Relaxed structures from a DFT study of P on N's site at the threading screw (c-type) dislocation in GaN (P63mc)

They can include metastable forms and reference structures, such as a clean host or a free molecule. Learned potentials proposed many of the starting structures, and made any amorphous part.

The defect in the dipole's cell (Ga336N335P, charge +1, net moment 1 μB), relaxed in r2SCAN:
672
Lattice="17.5781 -19.2567 2.5678 20.6375 19.2567 -2.5087 0 0 10.3674" pbc="T T T"
N 15.402 13.266 -1.41
N 16.975 10.516 -1.35
N 23.315 10.569 -1.306
N 24.897 13.339 -1.294
N 20.146 10.544 -1.25
N 18.561 13.296 -1.2
N 21.728 13.323 -1.167
N 20.132 16.077 -0.956
N 23.298 16.097 -0.994
Ga 13.75 8.68 -0.926
Ga 26.515 8.752 -0.883
Ga 15.355 11.423 -0.813
Ga 15.344 5.939 -0.664
Ga 24.916 6.007 -0.673
Ga 16.944 8.686 -0.691
Ga 23.326 8.737 -0.667
Ga 24.923 11.489 -0.732
Ga 20.137 8.71 -0.602
Ga 18.543 11.443 -0.627
Ga 21.733 11.47 -0.601
Ga 16.95 14.181 -0.586
Ga 18.541 5.956 -0.513
Ga 21.732 5.978 -0.513
Ga 20.136 14.205 -0.468
Ga 23.324 14.227 -0.513
Ga 16.952 3.208 -0.33
Ga 20.143 3.224 -0.278
Ga 23.326 3.247 -0.342
Ga 18.544 16.948 -0.252
N 4.241 3.239 -0.248
Ga 21.715 16.965 -0.228
Ga 12.197 0.462 0.018
Ga 15.384 0.466 -0.01
Ga 18.568 0.47 0.004
Ga 21.743 0.485 0.012
Ga 24.913 0.513 -0.018
N 7.49 3.227 0.058
N 32.787 3.274 0.071
N 9.262 0.39 0.232
Ga 2.626 2.289 0.234
Ga 23.388 -2.266 0.39
P 30.327 0.563 0.437
Ga 5.823 2.286 0.353
Ga 34.42 2.271 0.423
N 28.273 -3.192 0.488
Ga 13.826 -2.279 0.483
N 9.048 5.941 0.499
N 31.23 6.03 0.508
Ga 26.603 -2.226 0.608
N 29.502 3.447 0.716
N 10.617 8.69 0.689
N 29.652 8.769 0.749
Ga 24.981 -5.027 0.777
N 8.947 -3.135 0.776
N 10.737 3.208 0.804
N 7.43 -5.91 0.92
Ga 12.244 -5.012 0.912
Ga 10.634 -2.235 0.938
Ga 9.047 2.382 0.87
Ga 7.389 5.025 0.872
Ga 32.882 5.099 0.887
N 28.005 6.069 0.936
Ga 31.197 2.644 0.966
N 12.219 5.934 0.965
N 13.79 8.684 1.029
Ga 10.651 -7.753 1.149
Ga 26.562 -7.807 1.077
N 31.442 -3.232 1.113
Ga 8.981 7.766 1.147
N 26.459 8.78 1.071
N 15.39 11.426 1.14
Ga 28.155 -5.038 1.182
N 24.887 11.519 1.222
N 5.814 -3.155 1.313
N 26.401 3.285 1.338
N 15.37 5.912 1.292
N 24.871 6.001 1.28
N 16.962 8.677 1.262
N 23.298 8.741 1.286
N 18.553 11.454 1.325
Ga 29.739 -7.818 1.434
Ga 9.063 -4.971 1.365
N 13.798 3.131 1.433
Ga 10.58 5.015 1.387
Ga 29.651 5.199 1.37
N 18.547 5.929 1.441
N 21.719 5.953 1.441
N 20.134 8.704 1.35
N 21.719 11.487 1.351
N 16.979 14.206 1.365
N 23.304 14.263 1.442
Ga 7.476 -7.752 1.502
N 34.554 -3.195 1.502
Ga 29.835 -2.302 1.522
Ga 12.162 7.773 1.53
N 20.137 14.236 1.485
N 16.968 3.162 1.627
N 23.303 3.193 1.614
Ga 28.089 7.881 1.56
Ga 13.757 10.519 1.635
Ga 31.353 -5.088 1.656
N 7.162 -0.365 1.661
Ga 27.982 2.245 1.721
N 20.142 3.18 1.677
Ga 26.512 10.604 1.721
N 18.552 16.991 1.702
N 21.712 17.006 1.726
Ga 5.876 -5.02 1.784
N 4.168 -0.386 1.804
N 30.137 -0.38 1.782
N 33.03 -0.381 1.836
Ga 26.501 5.126 1.828
Ga 15.346 7.771 1.831
Ga 15.372 13.238 1.823
Ga 7.398 -2.246 1.887
N 1.04 -0.408 1.851
N 36.122 -0.416 1.911
N 15.411 0.393 1.946
Ga 13.749 5.02 1.862
Ga 24.914 7.846 1.852
Ga 16.953 10.514 1.882
Ga 23.328 10.575 1.926
Ga 24.925 13.336 1.936
N 12.249 0.288 1.972
N 18.578 0.418 1.96
N 21.742 0.432 1.97
N 24.91 0.427 1.957
Ga 12.226 2.217 2.049
Ga 18.543 7.785 1.991
Ga 21.733 7.81 1.998
Ga 20.142 10.542 1.981
Ga 18.551 13.272 2.028
Ga 32.956 -2.309 2.134
Ga 16.946 5.037 2.092
Ga 23.326 5.077 2.081
Ga 21.734 13.305 2.064
Ga 4.253 -2.274 2.186
N 2.615 2.354 2.191
Ga 20.139 5.053 2.16
Ga 23.323 16.064 2.234
N 15.369 -16.036 2.333
N 18.597 -16.023 2.258
N 17.016 -2.336 2.279
N 20.204 -2.326 2.264
Ga 8.804 0.345 2.308
Ga 15.376 2.286 2.314
N 5.801 2.382 2.303
Ga 24.911 2.354 2.276
Ga 20.134 16.037 2.274
N 13.838 -2.358 2.434
N 23.402 -2.322 2.353
Ga 18.554 2.3 2.396
Ga 21.731 2.32 2.399
N 34.436 2.352 2.386
N 16.993 -13.29 2.516
N 20.205 -13.287 2.515
N 18.613 -5.07 2.487
N 21.809 -5.069 2.536
N 18.604 -10.55 2.613
N 17.012 -7.808 2.635
N 20.21 -7.81 2.62
N 15.421 -5.074 2.587
N 26.619 -2.361 2.588
Ga 2.611 0.465 2.59
Ga 5.719 0.477 2.584
N 13.799 -13.261 2.676
N 23.419 -13.296 2.692
N 21.81 -10.553 2.686
N 15.407 -10.539 2.695
N 25.001 -5.079 2.734
Ga 16.996 -0.453 2.7
Ga 20.156 -0.447 2.705
Ga 23.285 -0.431 2.743
Ga 34.58 0.444 2.696
Ga 37.69 0.456 2.671
Ga 17.003 -16.973 2.812
N 13.817 -7.801 2.803
N 23.408 -7.814 2.754
Ga 13.842 -0.457 2.752
Ga 31.642 0.595 2.766
N 8.963 2.271 2.827
N 7.417 5.057 2.825
N 32.853 5.118 2.844
N 25.011 -10.564 2.914
N 12.207 -10.508 2.925
N 12.234 -5.08 2.864
N 10.679 -2.415 2.898
Ga 26.21 -0.569 2.909
N 31.248 2.483 2.864
N 26.597 -7.818 3.031
Ga 18.609 -3.203 2.98
Ga 21.784 -3.2 3.02
Ga 4.2 3.212 2.978
Ga 15.412 -14.223 3.146
Ga 18.601 -14.222 3.068
Ga 21.787 -14.224 3.15
N 10.611 -7.75 3.106
N 28.191 -5.079 3.136
Ga 15.442 -3.206 3.069
Ga 10.717 -0.53 3.106
N 9.027 7.757 3.104
Ga 17.013 -11.469 3.248
Ga 20.196 -11.47 3.245
Ga 17.025 -5.958 3.208
Ga 20.201 -5.958 3.185
Ga 24.955 -3.224 3.193
Ga 18.609 -8.714 3.262
Ga 21.789 -8.718 3.325
Ga 23.375 -5.965 3.312
N 9.009 -4.977 3.326
Ga 7.374 3.176 3.271
Ga 32.924 3.271 3.331
N 10.625 4.965 3.349
N 29.618 5.08 3.32
Ga 23.378 -11.478 3.403
Ga 13.833 -11.44 3.405
Ga 15.431 -8.708 3.35
N 29.783 -7.815 3.391
Ga 13.854 -5.961 3.389
Ga 12.302 -3.231 3.366
Ga 24.967 -8.73 3.536
N 7.428 -7.731 3.46
N 29.888 -2.477 3.461
N 12.203 7.741 3.487
N 28.059 7.831 3.516
Ga 12.242 -8.677 3.581
Ga 26.55 -5.98 3.6
N 31.412 -5.101 3.607
N 13.791 10.512 3.59
Ga 10.653 -11.41 3.703
Ga 10.655 -5.914 3.732
N 5.841 -4.966 3.742
Ga 28.17 -3.255 3.695
N 27.953 2.219 3.701
Ga 8.976 5.914 3.724
Ga 31.285 5.978 3.738
N 26.483 10.587 3.676
N 7.427 -2.162 3.846
N 13.796 4.979 3.819
N 26.462 5.06 3.784
N 15.378 7.753 3.786
N 24.894 7.816 3.807
N 16.971 10.52 3.834
N 15.386 13.277 3.774
Ga 9.062 -8.66 3.911
Ga 28.148 -8.733 3.862
Ga 29.615 3.223 3.863
N 18.556 7.772 3.943
Ga 10.569 8.68 3.917
N 20.145 10.544 3.933
N 23.313 10.57 3.879
N 24.894 13.341 3.891
Ga 29.749 -5.99 4.016
Ga 9.079 -3.152 3.982
Ga 29.785 -0.655 3.997
N 12.241 2.174 3.994
Ga 10.562 3.131 3.996
N 16.968 5.006 4.046
N 23.307 5.042 4.035
N 21.728 7.794 3.951
Ga 29.698 8.747 3.978
N 18.558 13.295 3.981
N 21.724 13.325 4.018
Ga 7.476 -5.909 4.149
N 32.996 -2.285 4.075
N 4.252 -2.225 4.141
N 20.142 5.024 4.113
N 24.868 2.278 4.23
Ga 12.152 5.919 4.193
Ga 28.096 6.009 4.179
N 20.12 16.08 4.229
N 23.292 16.099 4.19
Ga 31.397 -3.319 4.347
N 15.383 2.244 4.268
N 18.559 2.263 4.35
Ga 13.749 8.681 4.258
Ga 26.512 8.754 4.305
N 21.727 2.275 4.352
Ga 15.349 11.428 4.37
Ga 5.895 -3.165 4.54
N 2.644 0.505 4.543
N 5.846 0.539 4.516
Ga 26.505 3.255 4.533
Ga 15.343 5.939 4.519
Ga 24.916 6.001 4.512
Ga 16.943 8.689 4.492
Ga 23.325 8.736 4.518
Ga 24.921 11.491 4.453
N 37.677 0.494 4.625
Ga 20.136 8.711 4.582
Ga 18.542 11.443 4.555
Ga 21.731 11.471 4.583
Ga 16.947 14.177 4.592
Ga 34.541 -3.255 4.721
N 13.776 -0.507 4.708
N 16.976 -0.491 4.654
N 20.154 -0.484 4.659
N 23.307 -0.476 4.696
N 31.335 0.362 4.673
N 34.507 0.477 4.653
Ga 13.741 3.194 4.656
Ga 18.54 5.958 4.671
Ga 21.731 5.98 4.671
Ga 20.132 14.206 4.716
Ga 23.321 14.228 4.672
N 17.003 -16.913 4.769
N 26.358 -0.497 4.778
Ga 27.998 0.498 4.791
Ga 23.32 3.253 4.841
N 18.598 -3.227 4.935
Ga 7.505 -0.398 4.901
N 4.244 3.239 4.935
Ga 16.95 3.21 4.855
Ga 20.139 3.226 4.907
Ga 18.524 16.944 4.935
N 18.598 -14.172 5.022
N 15.392 -3.228 5.025
N 21.799 -3.226 4.975
Ga 4.258 -0.445 5.04
Ga 21.706 16.966 4.956
N 15.4 -14.172 5.102
N 21.795 -14.168 5.103
N 20.208 -5.967 5.139
N 24.999 -3.236 5.15
Ga 1.062 -0.461 5.084
Ga 32.934 -0.548 5.093
N 10.462 -0.402 5.087
N 17.002 -11.439 5.201
N 20.202 -11.44 5.197
N 18.606 -8.703 5.215
N 17.004 -5.963 5.162
Ga 36.103 -0.484 5.151
Ga 12.196 0.462 5.202
Ga 15.381 0.467 5.175
Ga 18.56 0.471 5.191
Ga 21.721 0.488 5.209
Ga 24.843 0.544 5.23
N 7.492 3.226 5.242
N 15.404 -8.695 5.304
N 21.808 -8.711 5.278
N 13.795 -5.953 5.345
N 23.409 -5.975 5.268
N 12.166 -3.198 5.329
N 32.837 3.228 5.273
N 23.403 -11.457 5.356
N 13.805 -11.422 5.36
N 9.261 0.39 5.417
Ga 2.631 2.289 5.419
Ga 18.603 -16.046 5.486
N 12.198 -8.684 5.538
N 25.005 -8.734 5.491
Ga 17.004 -2.282 5.509
Ga 20.186 -2.28 5.494
Ga 5.824 2.286 5.538
Ga 15.425 -16.049 5.551
N 26.599 -5.986 5.557
N 28.207 -3.218 5.644
Ga 23.366 -2.27 5.575
Ga 34.478 2.257 5.609
Ga 17.012 -13.296 5.745
Ga 20.191 -13.297 5.745
N 10.604 -11.436 5.66
N 10.589 -5.919 5.691
Ga 18.607 -5.034 5.718
Ga 13.824 -2.278 5.667
N 9.049 5.938 5.683
N 31.239 5.976 5.692
Ga 18.605 -10.543 5.843
N 28.193 -8.743 5.819
Ga 15.425 -5.032 5.819
Ga 21.789 -5.036 5.766
Ga 26.534 -2.279 5.833
N 29.591 3.202 5.829
Ga 13.844 -13.269 5.911
Ga 23.372 -13.31 5.919
Ga 21.787 -10.55 5.916
Ga 15.427 -10.532 5.928
N 9.018 -8.676 5.867
Ga 17.018 -7.785 5.867
Ga 20.199 -7.791 5.85
Ga 31.271 2.273 5.889
N 10.616 8.683 5.873
N 29.657 8.745 5.932
Ga 13.833 -7.778 6.035
Ga 23.381 -7.802 5.985
N 29.789 -5.976 5.973
Ga 24.964 -5.043 5.971
N 8.945 -3.134 5.961
N 10.738 3.206 5.988
Ga 24.971 -10.572 6.142
N 7.428 -5.909 6.105
Ga 12.243 -5.011 6.097
Ga 10.633 -2.235 6.123
Ga 9.048 2.381 6.054
Ga 7.389 5.024 6.056
Ga 32.881 5.042 6.086
N 12.22 5.931 6.149
N 28.066 5.98 6.129
Ga 12.238 -10.522 6.156
N 13.792 8.677 6.213
Ga 10.649 -7.751 6.334
Ga 26.555 -7.817 6.259
N 31.394 -3.204 6.279
Ga 8.98 7.763 6.33
N 26.483 8.744 6.258
N 15.394 11.413 6.322
Ga 28.131 -5.064 6.354
N 16.966 8.671 6.446
N 24.897 11.506 6.407
Ga 9.062 -4.97 6.55
N 5.811 -3.154 6.498
N 26.509 3.172 6.493
Ga 29.71 5.036 6.507
N 15.373 5.908 6.476
N 24.903 5.961 6.465
N 20.141 8.696 6.534
N 23.313 8.725 6.471
N 18.561 11.441 6.508
N 21.726 11.479 6.535
N 16.996 14.176 6.543
Ga 29.738 -7.818 6.618
Ga 29.701 -2.346 6.627
N 13.8 3.129 6.617
Ga 10.58 5.014 6.571
N 18.554 5.924 6.625
N 21.732 5.944 6.625
N 23.309 14.258 6.625
Ga 7.474 -7.751 6.687
N 34.539 -3.202 6.674
Ga 12.162 7.77 6.713
Ga 28.114 7.823 6.739
N 20.142 14.231 6.669
Ga 31.332 -5.073 6.844
N 7.159 -0.364 6.846
N 28.219 0.351 6.785
N 16.974 3.159 6.811
N 23.34 3.182 6.799
Ga 13.759 10.51 6.819
N 20.157 3.175 6.863
Ga 26.522 10.581 6.903
N 18.553 16.985 6.889
N 21.715 17.005 6.909
Ga 5.874 -5.019 6.968
N 1.02 -0.408 7.038
N 4.16 -0.385 6.989
Ga 28.157 2.304 6.992
Ga 13.751 5.018 7.046
Ga 26.532 5.06 6.989
Ga 15.349 7.767 7.015
Ga 24.931 7.82 7.034
Ga 15.38 13.224 7.004
Ga 7.396 -2.245 7.072
N 29.481 -0.372 7.133
N 32.888 -0.431 7.051
N 36.066 -0.42 7.107
N 15.414 0.392 7.13
N 18.589 0.416 7.146
Ga 16.958 10.507 7.065
Ga 23.336 10.564 7.108
Ga 24.93 13.327 7.119
N 12.25 0.287 7.157
N 21.774 0.424 7.163
N 24.974 0.418 7.176
Ga 12.228 2.216 7.234
Ga 18.548 7.78 7.175
Ga 21.742 7.802 7.183
Ga 20.149 10.534 7.165
Ga 18.563 13.256 7.213
Ga 21.74 13.3 7.247
Ga 32.928 -2.353 7.307
Ga 16.95 5.034 7.277
Ga 20.147 5.048 7.344
Ga 23.34 5.064 7.269
N 18.607 -16.021 7.442
Ga 4.249 -2.273 7.37
N 20.207 -2.327 7.449
N 2.611 2.354 7.375
Ga 23.326 16.061 7.417
N 15.396 -16.027 7.509
N 17.017 -2.337 7.463
N 23.406 -2.323 7.532
Ga 8.803 0.345 7.494
Ga 15.38 2.284 7.498
Ga 24.953 2.331 7.47
N 5.799 2.383 7.486
Ga 20.14 16.035 7.457
N 13.837 -2.36 7.618
Ga 18.563 2.298 7.58
Ga 21.753 2.312 7.582
N 34.432 2.332 7.567
N 16.997 -13.288 7.7
N 20.206 -13.286 7.7
N 18.612 -5.071 7.672
N 21.807 -5.066 7.72
N 18.604 -10.549 7.797
N 17.01 -7.81 7.82
N 20.209 -7.809 7.803
N 15.419 -5.077 7.772
N 26.627 -2.343 7.796
Ga 31.303 0.391 7.788
Ga 2.6 0.464 7.774
Ga 5.714 0.477 7.768
N 13.793 -13.281 7.867
N 23.419 -13.298 7.875
N 21.81 -10.552 7.87
N 15.403 -10.545 7.881
N 23.407 -7.811 7.94
N 24.999 -5.061 7.927
Ga 13.845 -0.459 7.936
Ga 17.003 -0.454 7.884
Ga 20.177 -0.446 7.889
Ga 23.362 -0.434 7.926
Ga 26.589 -0.416 7.943
Ga 34.482 0.431 7.866
Ga 37.657 0.452 7.851
N 31.223 2.281 7.918
Ga 17.019 -16.973 7.996
N 13.813 -7.808 7.987
N 12.233 -5.084 8.048
N 8.962 2.271 8.011
N 7.417 5.057 8.009
N 32.833 5.057 8.036
N 25.007 -10.571 8.097
N 12.201 -10.526 8.111
N 10.679 -2.417 8.082
N 26.585 -7.841 8.213
Ga 18.611 -3.202 8.165
Ga 21.793 -3.195 8.203
Ga 4.197 3.212 8.162
Ga 15.418 -14.224 8.332
Ga 18.604 -14.221 8.253
Ga 21.787 -14.225 8.334
N 10.61 -7.759 8.29
N 28.164 -5.16 8.309
Ga 15.442 -3.207 8.253
Ga 10.717 -0.531 8.289
N 9.026 7.758 8.288
Ga 17.013 -11.469 8.432
Ga 20.196 -11.469 8.429
Ga 18.609 -8.714 8.446
Ga 17.025 -5.959 8.392
Ga 20.201 -5.956 8.369
Ga 24.977 -3.18 8.382
Ga 15.429 -8.712 8.535
Ga 21.788 -8.716 8.509
Ga 23.376 -5.956 8.495
N 9.01 -4.981 8.51
N 29.843 -2.689 8.54
Ga 7.373 3.176 8.455
Ga 32.841 3.171 8.46
N 10.624 4.964 8.532
N 29.644 5.057 8.465
Ga 13.828 -11.456 8.591
Ga 23.375 -11.481 8.587
N 29.784 -7.832 8.573
N 7.432 -7.742 8.643
Ga 13.852 -5.966 8.573
Ga 12.302 -3.234 8.55
Ga 24.958 -8.741 8.721
N 12.202 7.741 8.671
N 28.068 7.823 8.692
Ga 12.239 -8.69 8.765
Ga 26.522 -6.011 8.788
N 31.418 -5.127 8.793
N 13.793 10.51 8.775
Ga 10.65 -11.447 8.885
Ga 10.655 -5.921 8.915
N 5.844 -4.971 8.926
Ga 28.115 -3.364 8.881
N 27.979 2.314 8.921
N 26.461 5.066 8.945
Ga 8.975 5.915 8.908
Ga 31.286 5.974 8.915
N 26.487 10.583 8.856
Ga 28.145 -8.74 9.045
N 7.428 -2.164 9.03
Ga 29.4 -0.943 9.028
N 13.796 4.979 9.003
N 15.379 7.752 8.97
N 24.896 7.817 8.987
Ga 9.063 -8.677 9.094
Ga 29.622 3.266 9.147
N 18.558 7.77 9.127
N 21.729 7.792 9.135
Ga 10.569 8.681 9.101
Ga 29.751 -6.01 9.201
Ga 9.079 -3.155 9.165
N 33.031 -2.378 9.245
N 12.241 2.174 9.178
Ga 10.561 3.131 9.18
N 16.969 5.005 9.23
N 23.31 5.039 9.221
Ga 29.701 8.745 9.16
Ga 7.478 -5.917 9.332
N 4.254 -2.227 9.325
N 20.144 5.022 9.297
Ga 28.098 6.005 9.349
N 24.886 2.283 9.421
Ga 12.152 5.919 9.377
Ga 31.387 -3.339 9.536
N 15.384 2.244 9.451
N 18.562 2.262 9.533
N 21.734 2.274 9.534
N 31.218 -0.24 9.646
Ga 5.896 -3.168 9.723
N 2.641 0.505 9.725
N 5.846 0.538 9.7
Ga 26.494 3.299 9.749
N 16.981 -0.491 9.838
N 20.167 -0.483 9.842
N 34.471 0.477 9.816
N 37.667 0.494 9.804
Ga 13.742 3.194 9.84
Ga 34.565 -3.301 9.911
N 13.778 -0.507 9.891
N 23.34 -0.478 9.879
N 26.506 -0.444 9.931
N 16.994 -16.916 9.954
N 18.604 -3.226 10.119
Ga 7.505 -0.399 10.084
N 18.596 -14.175 10.207
N 15.395 -3.228 10.209
N 21.814 -3.222 10.16
Ga 32.989 -0.649 10.232
Ga 4.256 -0.445 10.222
Ga 28.018 0.763 10.213
N 15.395 -14.186 10.288
N 21.794 -14.168 10.287
N 17.006 -5.965 10.346
N 20.212 -5.965 10.323
N 25.04 -3.206 10.344
Ga 1.058 -0.46 10.264
Ga 36.093 -0.479 10.323
N 10.463 -0.402 10.269
N 17 -11.443 10.386
N 20.202 -11.44 10.381
N 18.607 -8.704 10.399
N 23.404 -11.455 10.541
N 13.798 -11.443 10.544
N 15.402 -8.702 10.488
N 21.811 -8.708 10.462
N 13.797 -5.954 10.529
N 23.42 -5.966 10.452
N 12.168 -3.198 10.513
Ga 15.407 -16.064 10.741
Ga 18.595 -16.05 10.67
N 12.2 -8.687 10.72
N 25.009 -8.729 10.677
N 26.615 -5.974 10.747
Ga 17.008 -2.282 10.692
Ga 20.195 -2.279 10.675
N 10.609 -11.442 10.839
Ga 17.006 -13.302 10.929
Ga 20.189 -13.297 10.929
N 10.591 -5.921 10.874
Ga 18.61 -5.035 10.901
Ga 21.795 -5.033 10.948
Ga 18.603 -10.545 11.027
N 9.02 -8.679 11.049
N 28.194 -8.743 11.003
Ga 20.201 -7.791 11.034
Ga 15.427 -5.032 11.002
Ga 13.825 -13.301 11.087
Ga 23.371 -13.309 11.103
Ga 15.421 -10.542 11.109
Ga 21.788 -10.548 11.099
Ga 17.017 -7.788 11.05
Ga 13.834 -7.779 11.217
Ga 23.386 -7.795 11.168
N 29.797 -5.979 11.159
Ga 24.973 -10.568 11.327
Ga 12.24 -10.526 11.337
